Relaxed structures from a DFT study of interstitial H near the interface of Si4O5N2 on Si(001)

They can include metastable forms and reference structures, such as a clean host or a free molecule. Learned potentials proposed many of the starting structures, and made any amorphous part.

A periodic cell (H7N22O54Si154, net moment 1 μB), relaxed in r2SCAN:
237
Lattice="11.5491 0 0 0 11.5491 0 -0.5436 -0.5228 28.8671" pbc="T T T"
O 10.911 7.288 0.163
O 0.397 11.34 0.299
O 3.306 11.312 0.322
Si 10.302 11.409 0.497
Si 9.298 3.836 0.567
O 5.153 6.016 0.591
Si 4.949 11.244 0.625
Si 2.199 3.55 0.652
Si 4.574 7.527 0.651
Si 5.198 3.276 0.824
Si 9.467 7.439 1.004
Si 2.274 7.576 1.013
Si 1.848 11.34 1.118
Si 9.559 1.779 1.807
O 5.558 8.063 1.836
Si 5.473 5.227 2.037
Si 1.794 5.514 2.021
Si 9.551 9.571 1.96
Si 5.487 1.449 2.132
Si 1.842 1.816 2.228
Si 9.377 5.506 2.228
Si 5.536 9.654 2.286
Si 1.819 9.412 2.376
Si 7.583 1.706 3.264
Si 11.355 1.847 3.401
Si 11.403 5.545 3.425
Si 7.39 5.592 3.419
Si 7.617 9.64 3.392
Si 3.649 5.548 3.505
Si 11.339 9.444 3.51
Si 3.7 1.71 3.63
Si 3.689 9.553 3.738
Si 7.496 3.635 4.734
Si 7.497 7.597 4.706
Si 7.58 -0.08 4.823
Si 11.354 7.485 4.806
Si 11.364 11.44 4.775
Si 3.701 3.672 4.914
Si 11.378 3.684 4.852
Si 3.698 7.5 4.873
Si 3.644 11.433 5.053
Si 9.409 7.523 6.133
Si 1.744 3.663 6.23
Si 5.644 3.653 6.218
Si 9.417 3.683 6.159
Si 1.732 7.523 6.182
Si 5.639 7.541 6.186
Si 1.665 11.425 6.248
Si 5.657 11.402 6.233
Si 9.482 11.436 6.186
Si 9.425 5.614 7.53
Si 1.706 9.466 7.529
Si 9.448 9.474 7.501
Si 5.626 1.747 7.599
Si 1.725 1.766 7.615
Si 9.453 1.78 7.574
Si 1.736 5.611 7.564
Si 5.65 5.609 7.553
Si 5.616 9.454 7.57
Si 3.681 1.72 8.928
Si 3.685 5.585 8.9
Si 7.545 5.598 8.94
Si 11.354 5.623 8.924
Si 3.634 9.458 8.878
Si 7.555 9.465 8.91
Si 11.358 9.482 8.898
Si 7.535 1.735 8.952
Si 11.364 1.771 8.96
Si 3.605 7.53 10.235
Si -0.175 -0.168 10.314
Si 7.521 -0.184 10.332
Si 3.679 3.649 10.261
Si -0.177 3.691 10.295
Si 7.521 3.664 10.278
Si 7.598 7.544 10.261
Si -0.167 7.585 10.265
Si 3.662 11.348 10.296
H 5.521 9.149 10.603
Si 5.611 7.846 11.515
Si 9.435 3.644 11.62
Si 1.767 3.653 11.639
Si 5.593 3.712 11.627
Si 9.489 7.604 11.639
Si 1.763 -0.174 11.69
Si 5.565 -0.156 11.689
Si 9.456 -0.154 11.686
Si 1.734 7.547 11.667
Si 9.485 5.614 12.848
Si 5.523 5.749 12.813
Si 5.558 1.785 13.015
Si 1.744 5.58 12.97
Si 1.742 1.753 13.064
Si 9.441 1.764 13.059
Si 1.81 9.462 13.085
Si 9.451 9.501 13.083
Si 5.63 9.57 13.195
Si 7.506 5.825 14.02
Si -0.218 5.437 14.263
Si 3.691 5.704 14.299
Si -0.188 1.71 14.446
Si 3.671 1.83 14.438
Si 7.476 1.751 14.383
Si -0.147 9.424 14.403
Si 3.704 9.477 14.56
Si 7.577 9.655 14.555
Si 7.312 3.898 15.267
Si -0.127 7.369 15.532
Si 7.528 7.568 15.601
Si 3.605 3.831 15.74
Si -0.188 -0.234 15.818
Si 3.726 -0.076 15.832
Si -0.27 3.614 15.843
Si 3.725 7.487 15.888
Si 7.626 0.019 16.075
Si 9.058 3.879 16.738
Si 5.615 4.464 16.799
Si 9.486 7.094 16.779
Si 1.676 6.887 16.939
Si 1.737 0.194 17.038
Si 5.775 6.814 16.954
H 1.702 1.692 17.054
Si 1.696 4.382 17.073
Si 5.577 -0.027 17.319
N 9.287 5.438 17.416
Si 9.678 -0.024 17.488
O 8.287 2.774 17.758
O 1.361 7.856 18.238
O 5.362 10.123 18.217
O 6.036 3.967 18.344
N 5.643 1.359 18.435
N 9.769 7.644 18.419
O 10.239 1.135 18.542
O 6.279 6.983 18.513
O 9.467 10.248 18.471
Si 6.896 2.611 18.604
O 1.989 3.717 18.555
Si 9.7 6.015 18.951
Si 1.842 -0.044 19.371
Si 9.381 8.946 19.427
O 11.133 5.452 19.461
N 3.558 -0.095 19.623
O 3.411 8.676 19.565
Si 4.425 9.948 19.559
Si 1.802 8.384 19.695
Si 4.537 1.331 19.8
Si 7.134 7.066 19.891
Si 10.867 1.335 20.045
N 1.044 1.497 19.962
Si 1.923 3.047 20.037
N 7.795 8.669 20.02
O 7.411 2.322 20.103
N 8.482 5.927 20.126
N 1.182 10 20.064
N 3.483 2.534 20.582
O 1.354 7.11 20.687
O 7.557 -0.298 20.808
Si 0.443 5.709 20.822
O 10.366 9.035 20.769
O 5.408 9.711 20.821
O 10.601 0.005 20.918
O 10.148 2.516 20.899
H 6.14 6.835 20.94
O 1.324 4.304 20.978
Si 7.013 9.749 21.076
Si 7.051 1.191 21.233
Si -0.108 10.203 21.189
N 5.371 1.169 21.349
Si 9.011 5.651 21.734
N 10.746 5.874 22.031
H 2.906 0.527 22.095
Si 3.883 1.618 22.083
O 8.619 4.163 22.23
Si 9.253 2.681 22.267
O 8 1.658 22.456
O 8.097 6.703 22.56
O 7.315 9.278 22.611
O 0.533 10.378 22.678
Si 7.228 7.822 23.323
O 5.641 7.432 23.369
O 10.178 2.455 23.564
O 3.952 2.052 23.654
H 1.241 4.715 23.742
Si 10.959 6.164 23.721
O 10.802 7.749 24.073
Si 1.007 10.896 24.168
H 7.073 4.384 24.332
N 0.859 5.461 24.309
O 3.226 8.095 24.336
O 2.516 -0.064 24.37
O 9.645 5.538 24.46
O 0.056 0.563 24.633
Si 4.706 7.514 24.689
Si 3.582 1.041 24.92
Si 10.485 1.676 24.943
N 7.835 7.752 24.925
N 0.878 9.49 25.13
N 7.107 4.954 25.167
Si 8.382 6.087 25.32
Si 10.905 8.759 25.345
O 4.914 0.27 25.424
O 4.598 6.028 25.371
O 9.789 9.921 25.427
Si 2.196 8.505 25.544
O 9.205 0.928 25.598
N 5.377 8.619 25.825
O 10.997 2.793 25.98
Si 1.348 5.55 25.965
Si 7.058 8.832 26.04
N 7.272 10.554 26.025
O 3.028 1.952 26.137
Si 5.731 5.145 26.165
O 1.807 7.079 26.213
Si 8.899 11.021 26.239
O 2.477 4.471 26.395
Si 5.932 -0.081 26.657
O 10.877 7.918 26.722
O 2.958 9.381 26.656
N 5.097 3.672 26.791
N 8.868 6.155 26.945
Si 3.403 3.288 27.014
N 0.005 5.258 27.01
Si 4.452 9.1 27.175
O 6.491 1.298 27.302
Si -0.394 3.619 27.352
O 6.291 6.035 27.415
Si 10.457 6.512 27.426
O 7.453 8.381 27.558
O 9.229 11.013 27.831
Si 6.08 2.753 27.925
Si 7.623 6.793 27.95
N 5.101 10.536 27.883
O 0.726 2.83 28.197
O 4.372 7.885 28.221
O 9.894 3.597 28.33
O 7.435 3.447 28.47
H 1.211 7.297 28.526
N 3.193 2.984 28.729

A periodic cell (H7N22O54Si154, net moment 1 μB), relaxed in r2SCAN:
237
Lattice="11.5491 0 0 0 11.5491 0 -0.5436 -0.5228 28.8671" pbc="T T T"
O 10.915 7.286 0.162
O 0.401 11.343 0.295
O 3.309 11.318 0.321
Si 10.306 11.411 0.495
Si 2.2 3.552 0.65
Si 9.302 3.837 0.561
O 5.153 6.018 0.588
Si 4.576 7.529 0.649
Si 4.951 11.247 0.622
Si 5.199 3.277 0.821
Si 9.471 7.44 1.002
Si 2.276 7.58 1.01
Si 1.85 11.344 1.116
Si 9.564 1.783 1.802
O 5.558 8.065 1.835
Si 5.474 5.228 2.032
Si 1.796 5.518 2.018
Si 9.555 9.572 1.956
Si 5.489 1.451 2.13
Si 1.84 1.821 2.227
Si 9.381 5.505 2.224
Si 5.538 9.656 2.283
Si 1.821 9.415 2.373
Si 7.588 1.714 3.255
Si 11.354 1.853 3.403
Si 11.406 5.547 3.422
Si 7.392 5.593 3.412
Si 7.62 9.644 3.385
Si 3.651 5.55 3.502
Si 11.341 9.446 3.508
Si 3.7 1.716 3.625
Si 3.691 9.557 3.735
Si 7.496 3.639 4.731
Si 7.502 7.598 4.697
Si 7.587 -0.071 4.81
Si 11.353 7.486 4.803
Si 11.361 11.443 4.774
Si 3.7 3.675 4.913
Si 11.382 3.692 4.856
Si 3.7 7.503 4.868
Si 3.643 11.44 5.046
Si 9.408 7.527 6.132
Si 9.479 -0.11 6.188
Si 1.75 3.666 6.239
Si 5.643 3.657 6.217
Si 9.416 3.698 6.155
Si 1.732 7.515 6.176
Si 5.645 7.538 6.174
Si 1.665 11.429 6.242
Si 5.663 11.42 6.21
Si 9.42 5.625 7.536
Si 1.694 9.464 7.509
Si 5.631 9.472 7.527
Si 9.445 9.476 7.505
Si 5.625 1.748 7.599
Si 1.728 1.761 7.62
Si 9.456 1.793 7.561
Si 1.746 5.614 7.576
Si 5.649 5.612 7.55
Si 3.647 9.458 8.808
Si 3.683 1.719 8.934
Si 7.543 1.763 8.939
Si 3.699 5.606 8.913
Si 7.535 5.63 8.946
Si 11.354 5.63 8.923
Si 7.539 9.488 8.907
Si 11.357 9.483 8.901
Si 11.361 1.782 8.955
Si 3.663 7.585 10.233
Si -0.188 -0.155 10.305
Si 7.541 -0.153 10.312
Si -0.174 3.698 10.294
Si 3.686 3.652 10.264
Si 7.524 3.684 10.276
Si -0.173 7.586 10.27
Si 7.534 7.582 10.279
Si 3.659 11.251 10.365
H 3.735 9.9 11.295
Si 9.438 3.648 11.619
Si 1.771 3.67 11.637
Si 5.6 3.701 11.63
Si 1.752 7.576 11.646
Si 9.465 7.611 11.629
Si 5.583 7.68 11.602
Si 9.458 -0.154 11.69
Si 1.716 -0.145 11.71
Si 5.617 -0.127 11.688
Si 9.482 5.619 12.844
Si 5.537 5.715 12.844
Si 5.572 1.789 13.031
Si 1.758 5.604 12.958
Si 1.738 1.78 13.071
Si 9.445 1.766 13.06
Si 1.792 9.477 13.081
Si 5.635 9.542 13.117
Si 9.451 9.494 13.083
Si 7.516 5.784 14.043
Si -0.211 5.444 14.249
Si 3.695 5.685 14.309
Si 7.489 1.733 14.395
Si 3.674 1.821 14.442
Si -0.152 9.418 14.41
Si -0.187 1.716 14.453
Si 3.716 9.475 14.519
Si 7.564 9.626 14.529
Si 7.329 3.87 15.292
Si -0.126 7.364 15.535
Si 7.534 7.551 15.599
Si 3.612 3.818 15.749
Si -0.184 -0.235 15.817
Si 3.737 -0.094 15.822
Si -0.264 3.622 15.842
Si 3.735 7.487 15.872
Si 7.626 -0.011 16.067
Si 9.067 3.864 16.756
Si 5.623 4.452 16.806
Si 9.489 7.084 16.783
Si 1.687 6.887 16.932
Si 1.748 0.179 17.031
H 1.728 1.677 17.046
Si 5.78 6.806 16.953
Si 1.705 4.379 17.072
Si 5.582 -0.039 17.318
N 9.286 5.431 17.422
Si 9.683 -0.037 17.485
O 8.303 2.763 17.785
O 1.37 7.849 18.234
O 5.364 10.113 18.217
N 5.652 1.346 18.438
O 6.041 3.957 18.353
N 9.776 7.635 18.423
O 10.243 1.121 18.54
O 6.281 6.978 18.513
O 9.474 10.237 18.471
Si 6.902 2.602 18.614
O 1.986 3.713 18.556
Si 9.702 6.007 18.955
Si 1.845 -0.053 19.367
Si 9.386 8.937 19.429
O 11.134 5.44 19.463
N 3.561 -0.104 19.623
O 3.415 8.667 19.57
Si 4.428 9.939 19.56
Si 1.806 8.376 19.693
Si 4.542 1.32 19.801
Si 7.135 7.06 19.891
Si 10.869 1.325 20.043
N 1.047 1.489 19.958
Si 1.925 3.04 20.035
N 7.798 8.663 20.02
O 7.405 2.32 20.118
N 8.483 5.921 20.129
N 1.184 9.992 20.061
N 3.486 2.526 20.578
O 1.355 7.102 20.684
O 7.56 -0.303 20.811
Si 0.445 5.7 20.822
O 10.369 9.027 20.772
O 5.412 9.704 20.821
O 10.604 -0.003 20.919
O 10.147 2.506 20.896
H 6.142 6.831 20.941
O 1.327 4.295 20.98
Si 7.017 9.743 21.076
Si 7.05 1.183 21.242
Si -0.104 10.196 21.188
N 5.37 1.157 21.354
Si 9.012 5.644 21.735
N 10.748 5.868 22.032
H 2.899 0.526 22.095
Si 3.881 1.613 22.082
O 8.622 4.156 22.231
Si 9.255 2.673 22.266
O 8.002 1.649 22.463
O 8.099 6.695 22.563
O 7.32 9.273 22.611
O 0.54 10.372 22.677
Si 7.231 7.818 23.323
O 5.643 7.429 23.369
O 10.184 2.45 23.56
O 3.951 2.05 23.653
H 1.247 4.716 23.74
Si 10.961 6.161 23.72
O 10.803 7.747 24.071
Si 1.011 10.892 24.166
H 7.076 4.381 24.334
N 0.863 5.461 24.308
O 3.229 8.093 24.336
O 2.52 -0.069 24.371
O 9.648 5.534 24.462
O 0.061 0.559 24.631
Si 4.709 7.513 24.688
Si 3.585 1.04 24.918
Si 10.491 1.673 24.939
N 7.837 7.749 24.925
N 0.88 9.486 25.13
N 7.11 4.952 25.167
Si 8.385 6.085 25.319
Si 10.907 8.757 25.343
O 4.919 0.271 25.422
O 4.6 6.028 25.372
O 9.791 9.919 25.426
Si 2.199 8.504 25.544
O 9.211 0.927 25.596
N 5.38 8.62 25.823
O 11.005 2.791 25.975
Si 1.351 5.549 25.963
Si 7.061 8.832 26.039
N 7.275 10.553 26.023
O 3.031 1.949 26.137
Si 5.733 5.144 26.164
O 1.812 7.078 26.214
Si 8.903 11.02 26.237
O 2.479 4.469 26.392
Si 5.936 -0.081 26.654
O 10.88 7.916 26.721
O 2.961 9.381 26.656
N 5.099 3.671 26.79
N 8.87 6.154 26.945
Si 3.404 3.287 27.012
N 0.008 5.258 27.007
Si 4.455 9.101 27.173
O 6.496 1.298 27.3
Si -0.391 3.618 27.346
O 6.293 6.034 27.415
Si 10.46 6.511 27.424
O 7.455 8.381 27.557
O 9.232 11.013 27.829
Si 6.082 2.753 27.923
Si 7.626 6.793 27.949
N 5.104 10.538 27.881
O 0.726 2.83 28.196
O 4.377 7.886 28.219
O 9.893 3.596 28.319
O 7.435 3.448 28.471
H 1.212 7.302 28.523
N 3.193 2.984 28.727

A periodic cell (H7N22O54Si154, net moment 1 μB), relaxed in r2SCAN:
237
Lattice="11.5491 0 0 0 11.5491 0 -0.5436 -0.5228 28.8671" pbc="T T T"
O 10.914 7.291 0.161
O 0.399 11.345 0.293
O 3.305 11.319 0.318
Si 10.304 11.414 0.494
Si 9.3 3.841 0.563
O 5.15 6.02 0.587
Si 4.573 7.531 0.647
Si 4.948 11.249 0.621
Si 2.196 3.556 0.651
Si 5.194 3.279 0.821
Si 9.47 7.445 1.002
Si 2.273 7.583 1.01
Si 1.848 11.347 1.115
Si 9.565 1.785 1.803
O 5.555 8.067 1.833
Si 5.471 5.231 2.031
Si 1.793 5.522 2.018
Si 9.553 9.577 1.955
Si 5.484 1.453 2.128
Si 1.839 1.822 2.226
Si 9.379 5.511 2.224
Si 5.534 9.659 2.281
Si 1.819 9.418 2.373
Si 7.584 1.716 3.248
Si 11.355 1.852 3.406
Si 7.389 5.597 3.41
Si 11.403 5.553 3.424
Si 7.617 9.648 3.383
Si 3.649 5.554 3.501
Si 11.339 9.45 3.509
Si 3.696 1.716 3.626
Si 3.689 9.56 3.734
Si 7.495 3.638 4.723
Si 7.496 7.603 4.695
Si 7.582 -0.066 4.806
Si 11.354 7.493 4.807
Si 11.364 11.442 4.78
Si 3.698 3.679 4.91
Si 11.378 3.696 4.854
Si 3.697 7.507 4.87
Si 3.639 11.44 5.049
Si 9.402 7.527 6.126
Si 9.472 -0.107 6.181
Si 1.746 3.672 6.233
Si 5.645 3.662 6.208
Si 9.41 3.688 6.152
Si 1.733 7.527 6.183
Si 5.641 7.553 6.177
Si 5.66 11.425 6.211
Si 1.666 11.422 6.256
Si 5.653 5.619 7.539
Si 9.408 5.619 7.523
Si 1.705 9.461 7.541
Si 5.619 9.483 7.539
Si 9.434 9.479 7.492
Si 1.724 1.771 7.612
Si 5.624 1.761 7.592
Si 9.454 1.786 7.568
Si 1.745 5.619 7.571
Si 3.678 1.74 8.924
Si 7.536 1.756 8.941
Si 3.706 5.614 8.903
Si 7.533 5.627 8.945
Si 11.342 5.597 8.904
Si 3.658 9.487 8.863
Si 7.536 9.491 8.902
Si 11.337 9.468 8.893
Si 11.365 1.761 8.959
Si 11.325 7.549 10.236
Si 3.707 7.578 10.228
Si -0.172 -0.18 10.316
Si 3.657 -0.181 10.289
Si 7.524 -0.162 10.319
Si -0.178 3.68 10.291
Si 3.686 3.67 10.258
Si 7.521 3.68 10.274
Si 7.536 7.584 10.272
H 1.567 9.035 10.681
Si 9.435 3.643 11.617
Si 1.77 3.681 11.629
Si 5.598 3.687 11.629
Si 9.455 7.602 11.637
Si 1.758 7.682 11.581
Si 5.598 7.661 11.612
Si 1.765 -0.162 11.704
Si 5.565 -0.157 11.663
Si 9.457 -0.153 11.682
Si 9.478 5.611 12.846
Si 5.54 5.699 12.848
Si 5.564 1.762 13.018
Si 1.747 5.614 12.952
Si 1.747 1.78 13.058
Si 9.444 1.762 13.058
Si 1.822 9.5 13.14
Si 5.619 9.529 13.115
Si 9.456 9.499 13.077
Si 7.515 5.776 14.049
Si -0.212 5.449 14.248
Si 3.69 5.7 14.301
Si -0.182 1.721 14.442
Si 7.481 1.727 14.384
Si 3.674 1.829 14.437
Si -0.154 9.429 14.418
Si 7.562 9.629 14.517
Si 3.733 9.475 14.56
Si 7.329 3.86 15.292
Si -0.125 7.369 15.534
Si 7.531 7.554 15.593
Si 3.607 3.828 15.74
Si -0.185 -0.222 15.818
Si 3.741 -0.077 15.83
Si -0.264 3.623 15.838
Si 3.739 7.483 15.888
Si 7.623 -0.01 16.063
Si 9.067 3.864 16.755
Si 5.623 4.451 16.803
Si 9.487 7.089 16.78
Si 1.685 6.887 16.936
Si 1.748 0.184 17.034
H 1.727 1.683 17.049
Si 5.785 6.802 16.954
Si 1.703 4.38 17.07
Si 5.584 -0.032 17.322
N 9.284 5.434 17.417
Si 9.681 -0.031 17.485
O 8.304 2.768 17.791
O 1.366 7.853 18.235
O 5.362 10.117 18.216
N 5.655 1.349 18.444
O 6.038 3.959 18.352
N 9.772 7.638 18.419
O 10.241 1.125 18.541
O 6.284 6.979 18.512
O 9.475 10.24 18.467
Si 6.902 2.607 18.619
O 1.986 3.714 18.554
Si 9.7 6.01 18.952
Si 1.845 -0.049 19.369
Si 9.386 8.941 19.427
O 11.133 5.445 19.46
N 3.561 -0.1 19.624
O 3.413 8.671 19.568
Si 4.427 9.942 19.559
Si 1.804 8.379 19.694
Si 4.542 1.323 19.804
Si 7.136 7.064 19.892
Si 10.868 1.328 20.044
N 1.046 1.492 19.959
Si 1.925 3.043 20.035
N 7.798 8.668 20.019
O 7.403 2.328 20.124
N 8.483 5.924 20.127
N 1.184 9.995 20.061
N 3.486 2.529 20.579
O 1.354 7.105 20.684
O 7.558 -0.298 20.811
Si 0.443 5.704 20.82
O 10.369 9.03 20.769
O 5.411 9.706 20.82
O 10.603 0 20.919
O 10.146 2.509 20.897
H 6.142 6.836 20.94
O 1.325 4.298 20.977
Si 7.016 9.747 21.076
Si 7.048 1.188 21.246
Si -0.105 10.198 21.188
N 5.368 1.16 21.358
Si 9.012 5.647 21.734
N 10.747 5.87 22.031
H 2.896 0.531 22.095
Si 3.879 1.617 22.084
O 8.62 4.159 22.231
Si 9.254 2.677 22.267
O 8.001 1.652 22.466
O 8.098 6.699 22.561
O 7.319 9.276 22.61
O 0.539 10.375 22.676
Si 7.23 7.821 23.322
O 5.642 7.432 23.367
O 10.184 2.454 23.56
O 3.947 2.055 23.654
H 1.245 4.719 23.74
Si 10.96 6.165 23.719
O 10.802 7.75 24.069
Si 1.01 10.895 24.166
H 7.074 4.384 24.333
N 0.861 5.464 24.307
O 3.227 8.095 24.335
O 2.519 -0.066 24.371
O 9.646 5.538 24.46
O 0.059 0.562 24.631
Si 4.707 7.516 24.687
Si 3.583 1.043 24.919
Si 10.49 1.676 24.94
N 7.836 7.752 24.924
N 0.879 9.489 25.129
N 7.109 4.955 25.166
Si 8.384 6.088 25.319
Si 10.906 8.76 25.342
O 4.918 0.275 25.421
O 4.599 6.03 25.371
O 9.79 9.922 25.425
Si 2.197 8.506 25.542
O 9.209 0.93 25.595
N 5.378 8.622 25.821
O 11.003 2.794 25.975
Si 1.349 5.552 25.963
Si 7.059 8.835 26.038
N 7.274 10.557 26.022
O 3.029 1.951 26.138
Si 5.732 5.147 26.164
O 1.81 7.08 26.213
Si 8.901 11.023 26.236
O 2.477 4.472 26.391
Si 5.934 -0.078 26.654
O 10.879 7.919 26.719
O 2.959 9.384 26.654
N 5.097 3.674 26.791
N 8.869 6.158 26.944
Si 3.402 3.29 27.013
N 0.006 5.261 27.007
Si 4.454 9.104 27.172
O 6.494 1.301 27.3
Si -0.394 3.621 27.347
O 6.292 6.037 27.414
Si 10.458 6.514 27.424
O 7.453 8.384 27.555
O 9.229 11.016 27.828
Si 6.079 2.755 27.925
Si 7.624 6.797 27.948
N 5.101 10.54 27.88
O 0.722 2.832 28.197
O 4.374 7.888 28.217
O 9.889 3.601 28.317
O 7.431 3.45 28.475
H 1.209 7.306 28.522
N 3.19 2.988 28.727

A periodic cell (H7N22O54Si154, charge +1), relaxed in r2SCAN:
237
Lattice="11.5491 0 0 0 11.5491 0 -0.5436 -0.5228 28.8671" pbc="T T T"
O 10.912 7.287 0.163
O 0.396 11.34 0.293
O 3.307 11.315 0.319
Si 10.302 11.41 0.487
Si 2.197 3.551 0.646
Si 9.297 3.839 0.56
O 5.155 6.016 0.587
Si 4.574 7.526 0.645
Si 4.949 11.245 0.616
Si 5.198 3.276 0.816
Si 9.466 7.439 0.997
Si 2.273 7.577 1
Si 1.847 11.341 1.108
Si 9.559 1.78 1.796
O 5.546 8.06 1.843
Si 9.551 9.571 1.948
Si 5.472 5.227 2.029
Si 1.791 5.518 2.011
Si 5.486 1.449 2.126
Si 1.838 1.816 2.219
Si 9.376 5.508 2.222
Si 5.533 9.654 2.277
Si 1.818 9.41 2.364
Si 7.584 1.709 3.248
Si 11.352 1.845 3.392
Si 11.402 5.548 3.415
Si 7.389 5.594 3.409
Si 7.616 9.643 3.377
Si 3.646 5.551 3.494
Si 11.338 9.443 3.497
Si 3.695 1.713 3.617
Si 3.686 9.557 3.728
Si 7.496 3.635 4.72
Si 7.498 7.6 4.691
Si 7.581 -0.076 4.804
Si 11.379 3.686 4.838
Si 11.354 7.488 4.797
Si 11.36 11.436 4.764
Si 3.695 3.674 4.9
Si 3.694 7.503 4.86
Si 3.636 11.438 5.039
Si 9.418 3.678 6.141
Si 9.406 7.521 6.121
Si 1.741 3.664 6.219
Si 5.641 3.654 6.198
Si 1.732 7.524 6.173
Si 5.638 7.544 6.167
Si 1.66 11.427 6.237
Si 5.655 11.418 6.204
Si 9.477 11.431 6.175
Si 5.646 5.611 7.527
Si 9.434 5.608 7.509
Si 1.697 9.468 7.518
Si 5.614 9.471 7.53
Si 9.447 9.469 7.493
Si 1.718 1.767 7.602
Si 5.623 1.753 7.583
Si 9.457 1.777 7.557
Si 1.729 5.612 7.554
Si 3.643 9.501 8.842
Si 3.675 1.737 8.908
Si 7.537 1.74 8.927
Si 3.687 5.593 8.88
Si 7.545 5.582 8.903
Si 11.35 5.623 8.921
Si 7.534 9.487 8.884
Si 11.352 9.482 8.897
Si 11.361 1.774 8.95
Si 7.593 7.549 10.207
Si 3.578 7.582 10.189
Si -0.178 -0.164 10.305
Si 3.641 -0.18 10.28
Si 7.54 -0.175 10.312
Si -0.178 3.689 10.288
Si 3.674 3.656 10.254
Si 7.53 3.658 10.266
Si -0.185 7.586 10.267
Si 5.569 7.334 11.349
Si 5.567 -0.14 11.631
Si 5.599 3.626 11.607
Si 9.438 3.64 11.616
Si 1.764 3.652 11.633
Si 9.46 7.601 11.643
Si 1.754 -0.167 11.689
Si 9.46 -0.149 11.685
Si 1.726 7.552 11.667
H 5.777 8.409 12.564
Si 9.48 5.606 12.845
Si 5.531 5.597 12.863
Si 5.564 1.745 13.038
Si 1.743 5.577 12.964
Si 1.74 1.757 13.065
Si 9.445 1.765 13.062
Si 1.794 9.468 13.078
Si 9.446 9.507 13.079
Si 5.615 9.807 13.342
Si 7.515 5.794 14.039
Si -0.22 5.436 14.261
Si 3.675 5.678 14.312
Si 7.488 1.742 14.396
Si 3.664 1.821 14.446
Si -0.155 9.421 14.41
Si -0.187 1.711 14.452
Si 3.652 9.483 14.597
Si 7.618 9.681 14.608
Si 7.322 3.88 15.296
Si -0.131 7.365 15.534
Si 7.516 7.56 15.601
Si -0.191 -0.234 15.821
Si -0.27 3.614 15.849
Si 3.605 3.818 15.759
Si 3.716 -0.063 15.863
Si 3.731 7.468 15.893
Si 7.639 0.041 16.113
Si 9.062 3.869 16.762
Si 5.618 4.456 16.815
Si 9.482 7.091 16.785
Si 1.671 6.884 16.947
Si 5.777 6.808 16.968
Si 1.723 0.196 17.059
H 1.686 1.694 17.052
Si 1.694 4.374 17.085
Si 5.579 -0.022 17.343
N 9.284 5.438 17.417
Si 9.69 -0.022 17.507
O 8.295 2.77 17.787
O 1.365 7.862 18.235
O 5.363 10.121 18.221
N 5.645 1.362 18.45
O 6.039 3.968 18.358
N 9.765 7.645 18.418
O 10.255 1.137 18.547
O 6.282 6.986 18.518
O 9.47 10.246 18.475
Si 6.898 2.613 18.629
O 1.985 3.707 18.561
Si 9.699 6.016 18.957
Si 1.843 -0.045 19.394
Si 9.381 8.944 19.436
O 11.135 5.455 19.457
N 3.561 -0.096 19.626
O 3.412 8.674 19.562
Si 4.426 9.945 19.568
Si 1.804 8.383 19.7
Si 4.537 1.33 19.818
Si 7.134 7.066 19.904
N 1.048 1.494 19.977
Si 1.925 3.046 20.05
N 7.793 8.671 20.024
Si 10.87 1.333 20.06
O 7.405 2.328 20.127
N 8.481 5.926 20.128
N 1.183 9.997 20.071
N 3.485 2.534 20.59
O 1.354 7.108 20.682
O 7.555 -0.296 20.812
Si 0.441 5.708 20.825
O 10.369 9.028 20.771
O 5.409 9.708 20.826
O 10.598 -0.003 20.919
O 10.144 2.514 20.904
H 6.134 6.834 20.944
O 1.322 4.303 20.979
Si 7.014 9.751 21.085
Si -0.109 10.198 21.198
Si 7.049 1.189 21.254
N 5.368 1.165 21.363
Si 9.01 5.65 21.74
N 10.744 5.873 22.031
H 2.901 0.531 22.1
Si 3.88 1.621 22.097
O 8.615 4.162 22.231
Si 9.252 2.682 22.276
O 8.002 1.654 22.471
O 8.095 6.707 22.554
O 7.318 9.28 22.616
O 0.535 10.377 22.682
Si 7.228 7.823 23.327
O 5.64 7.434 23.366
O 10.185 2.459 23.564
O 3.948 2.057 23.664
H 1.23 4.701 23.749
Si 10.959 6.164 23.723
O 10.805 7.748 24.073
Si 1.008 10.896 24.174
H 7.071 4.38 24.332
N 0.859 5.459 24.307
O 3.226 8.097 24.335
O 2.518 -0.065 24.372
O 9.642 5.537 24.454
O 0.059 0.564 24.634
Si 4.704 7.515 24.686
Si 3.581 1.04 24.926
Si 10.488 1.677 24.944
N 7.836 7.749 24.926
N 0.878 9.49 25.134
N 7.106 4.952 25.165
Si 8.381 6.084 25.319
Si 10.905 8.759 25.345
O 4.916 0.272 25.423
O 4.596 6.028 25.368
O 9.789 9.921 25.422
Si 2.196 8.505 25.544
O 9.205 0.93 25.593
N 5.378 8.619 25.822
O 10.997 2.795 25.98
Si 1.349 5.55 25.963
Si 7.059 8.832 26.039
N 7.273 10.553 26.021
O 3.026 1.947 26.145
Si 5.728 5.145 26.16
O 1.806 7.079 26.212
Si 8.9 11.021 26.231
O 2.475 4.47 26.393
Si 5.936 -0.08 26.653
O 10.874 7.92 26.723
O 2.959 9.379 26.659
N 5.095 3.672 26.789
N 8.868 6.152 26.944
Si 3.401 3.288 27.012
N 0.006 5.26 27.01
Si 4.455 9.101 27.171
O 6.496 1.298 27.3
Si -0.394 3.622 27.349
O 6.288 6.034 27.412
Si 10.457 6.513 27.424
O 7.453 8.381 27.557
O 9.228 11.015 27.825
Si 6.081 2.753 27.918
Si 7.621 6.793 27.944
N 5.103 10.538 27.88
O 0.723 2.829 28.196
O 4.381 7.89 28.224
O 9.894 3.601 28.328
O 7.432 3.451 28.471
H 1.207 7.302 28.515
N 3.192 2.986 28.729
